Relaxed surfaces of Mn3N (Cmcm)

Miller indices refer to the conventional cell with roughly a = 3.9 Å, b = 12.3 Å, c = 4.1 Å. A slab's termination, or an adsorbate's site, needn't be the most stable one. Unless it was free, the lattice is the bulk crystal's, which may come from another functional.

A (010) slab (12 Mn and 4 N atoms, net moment 14.5 μB), relaxed in r2SCAN:
16
Lattice="3.94 0 0 0 4.0602 0 0 0 24.1936" pbc="T T F"
N 0 3.045 7.157
Mn 0 1.015 7.321
Mn 1.97 3.045 7.287
Mn 1.97 1.015 9.11
Mn 0 3.045 9.131
Mn 0 1.015 10.973
N 1.97 1.015 11.016
Mn 1.97 3.045 11.049
Mn 1.97 1.015 13.145
Mn 0 3.045 13.221
N 1.97 3.045 13.177
Mn 0 1.015 15.062
Mn 1.97 3.045 15.084
Mn 1.97 1.015 16.907
Mn 0 3.045 16.873
N 0 1.015 17.037
